Relaxed surfaces of La2TeO6 (P212121)

Miller indices refer to the conventional cell with roughly a = 9.4 Å, b = 5.5 Å, c = 10.4 Å. A slab's termination, or an adsorbate's site, needn't be the most stable one. Unless it was free, the lattice is the bulk crystal's, which may come from another functional.

A (011) slab (24 La, 72 O and 12 Te atoms), relaxed in PBEsol:
108
Lattice="9.4334 0 0 0 11.7175 0 0 0 31.4117" pbc="T T F"
O 3.328 1.265 8.197
La 4.313 3.512 8.157
O 3.604 5.52 8.2
O 6.167 1.704 8.493
La 4.772 11.463 9.125
O 5.777 7.405 9.286
La 1.529 1.411 9.632
O 6.079 3.927 9.816
La 3.412 6.999 9.814
O 3.52 9.556 9.837
O 8.528 1.36 9.878
O 0.948 10.806 9.926
O 3.051 3.259 10.034
O 6.652 9.931 10.045
Te 6.918 2.266 10.147
Te 6.822 8.121 10.645
O 1.451 5.529 10.741
O 3.176 0.221 10.882
O 7.817 6.492 10.871
O 5.954 0.887 11.015
Te 2.263 10.167 11.17
O 1.777 8.339 11.356
O 1.088 2.754 11.635
Te 2.437 4.144 11.621
O 3.883 5.456 11.639
La 8.204 11.133 11.605
O 7.458 3.019 11.816
O 8.211 8.806 11.796
La 6.182 5.121 11.967
O 5.543 7.713 11.968
O 0.966 10.899 12.434
La 0.315 6.871 12.456
O 3.628 3.102 12.772
O 3.411 10.151 12.782
La 4.352 0.831 12.971
O 1.558 4.8 13.266
O 6.328 10.798 13.278
La 9.173 3.015 13.633
O 8.129 5.363 13.656
O 8.416 0.743 13.803
La 5.001 8.775 14.039
O 5.698 4.598 14.245
O 1.134 7.93 14.594
La 1.39 10.481 14.654
O 2.903 0.708 14.818
O 5.83 1.172 14.8
La 3.366 4.555 14.84
O 3.711 6.911 14.918
Te 7.143 11.491 14.914
O 6.611 7.255 14.972
O 8.491 10.113 14.968
Te 7.062 5.429 15.335
O 1.305 2.843 15.549
O 7.929 3.678 15.671
O 3.213 9.331 15.741
O 6.021 10.167 15.863
Te 2.345 7.58 16.077
O 3.774 2.897 16.444
O 1.894 5.755 16.44
Te 2.426 1.518 16.497
O 8.428 6.099 16.494
O 1.114 0.12 16.612
O 7.62 0.584 16.594
La 8.083 8.454 16.571
La 6.106 2.528 16.758
O 5.851 5.08 16.818
O 0.982 8.411 17.167
La 0.284 4.234 17.373
O 3.7 0.549 17.609
O 3.412 7.646 17.756
La 4.456 9.994 17.779
O 1.611 2.212 18.133
O 6.274 8.21 18.146
La 9.068 0.461 18.44
O 8.128 2.858 18.629
O 8.345 9.908 18.64
O 5.683 2.111 18.978
La 5.032 6.138 18.956
O 0.826 5.296 19.444
La 1.465 7.889 19.444
O 3.494 4.203 19.615
O 2.742 9.991 19.596
La 3.488 1.876 19.806
O 8.6 7.553 19.773
Te 7.153 8.866 19.79
O 5.805 10.256 19.777
O 6.494 4.671 20.055
Te 6.98 2.843 20.242
O 1.238 0.405 20.397
O 7.892 1.071 20.53
O 3.101 6.518 20.541
O 6.168 7.481 20.671
Te 2.106 4.888 20.767
Te 2.201 10.743 21.265
O 1.935 3.079 21.367
O 7.767 9.751 21.378
O 5.664 2.204 21.486
O 3.812 11.649 21.534
O 8.237 3.454 21.575
La 8.129 6.01 21.597
O 1.362 9.083 21.596
La 6.246 11.599 21.78
O 1.061 5.605 22.126
La 0.055 1.547 22.287
O 1.45 11.306 22.919
O 8.044 0.027 23.215
O 8.321 7.49 23.211
La 9.03 9.498 23.255

A (001) slab (8 La, 24 O and 4 Te atoms), relaxed in PBEsol with the first 12 atoms held:
36
Lattice="5.503 0 0 0 9.4334 0 0 0 26.0783" pbc="T T F"
O 0.17 8.127 11.107
La 3.964 0.302 11.904
Te 1.6 7.036 11.908
O 3.037 5.774 12.264
O 2.306 1.851 12.713
O 0.405 3.639 12.992
O 2.347 8.356 13.086
O 0.445 6.568 13.365
O 5.217 1.057 13.814
Te 1.151 2.32 14.17
La 4.291 5.019 14.175
O 2.582 3.41 14.971
O 4.852 1.343 7.718
O 5.328 7.598 8.353
Te 4.398 2.483 9.069
O 0.2 3.836 9.065
La 1.045 9.164 9.055
O 3.189 3.957 9.159
La 4.421 6.177 9.689
O 2.953 1.457 9.895
O 5.492 1.592 10.431
O 2.702 7.86 10.465
O 0.907 5.674 10.757
La 1.625 3.428 10.928
La 1.126 8.145 15.15
O 1.845 0.957 15.321
O 0.049 3.143 15.613
O 2.763 6.309 15.647
O 5.302 6.174 16.184
La 3.834 1.46 16.389
O 5.065 8.673 16.92
La 1.707 4.448 17.023
Te 3.857 7.2 17.01
O 2.552 8.552 17.013
O 2.927 2.881 17.725
O 3.402 6.059 18.36

A (011) slab (24 La, 72 O and 12 Te atoms), relaxed in PBEsol:
108
Lattice="9.4334 0 0 0 11.7175 0 0 0 30.1114" pbc="T T F"
O 6.448 10.562 7.873
O 8.849 0.42 8.432
La 8.539 2.722 8.622
O 5.711 4.555 8.625
O 8.362 5.075 8.582
La 5.185 8.827 8.732
O 1.211 8.165 9.038
O 6.442 1.396 9.079
La 1.246 10.582 9.095
O 2.754 0.756 9.206
O 3.716 6.972 9.26
La 3.563 4.663 9.42
Te 7.272 11.396 9.355
O 6.621 7.225 9.477
O 8.516 9.952 9.634
Te 6.97 5.352 9.834
O 1.091 2.84 10.002
O 3.269 9.429 10.122
O 6.021 10.184 10.43
O 7.661 3.569 10.533
Te 2.342 7.669 10.455
O 1.886 5.81 10.759
Te 2.319 1.509 10.867
O 3.647 2.937 10.896
O 1.114 0.016 11.139
O 7.631 0.466 11.127
O 5.476 5.06 11.124
La 8.078 8.361 11.199
La 5.937 2.245 11.33
O 8.104 5.993 11.275
O 0.982 8.405 11.644
La 0.254 4.298 11.93
O 3.712 0.635 11.973
O 3.437 7.672 12.093
La 4.39 10.031 12.26
O 1.512 2.199 12.526
O 6.198 8.224 12.707
La 9.085 0.422 13.02
O 8.127 2.744 13.141
La 4.993 6.122 13.269
O 8.329 9.875 13.264
O 5.662 1.932 13.66
O 1.05 5.366 13.913
La 1.364 7.947 13.911
O 3.608 4.313 14.146
O 2.822 9.96 14.052
La 3.285 1.958 14.177
O 8.437 7.493 14.24
O 5.756 10.272 14.258
O 6.534 4.628 14.372
Te 7.07 8.875 14.35
Te 7.022 2.81 14.744
O 1.29 0.363 14.885
O 3.167 6.765 14.952
O 7.883 1.076 15.159
O 6.007 7.478 15.227
Te 2.305 5.031 15.368
O 1.817 3.212 15.739
Te 2.354 10.683 15.761
O 3.72 0.348 15.871
La 8.002 5.883 15.934
O 1.04 9.286 15.854
O 8.325 3.528 15.965
O 7.539 9.599 16.06
O 5.766 2.474 16.198
La 6.08 11.612 16.2
O 0.945 5.909 16.451
La 0.277 1.718 16.842
O 3.612 9.683 16.847
O 3.41 5.096 16.97
La 4.369 7.419 17.091
O 1.481 11.334 17.404
O 6.229 5.642 17.585
La 9.107 9.527 17.852
O 8.154 0.169 18.018
O 8.428 7.205 18.139
La 4.971 3.543 18.181
O 5.699 11.153 18.467
O 3.388 1.847 18.836
La 1.22 5.595 18.782
La 3.361 11.197 18.912
O 0.76 2.78 18.987
O 2.915 7.375 18.985
O 5.83 7.825 18.972
O 8.364 4.904 19.215
Te 7.036 6.331 19.245
O 6.603 2.031 19.353
O 2.944 4.271 19.578
Te 7.059 0.171 19.657
O 1.304 9.374 19.681
O 7.986 10.129 19.989
O 5.807 5.001 20.109
Te 2.254 2.488 20.278
O 3.8 9.607 20.478
O 1.905 0.616 20.634
La 8.28 3.178 20.691
Te 2.556 8.162 20.756
O 8.433 0.869 20.851
O 7.471 7.085 20.905
O 1.726 6.444 21.033
La 5.962 8.976 21.016
O 5.928 11.393 21.073
La 0.469 10.732 21.379
O 3.645 2.765 21.529
O 0.994 3.286 21.486
La 3.822 5.119 21.489
O 4.133 7.42 21.679
O 1.731 8.996 22.239
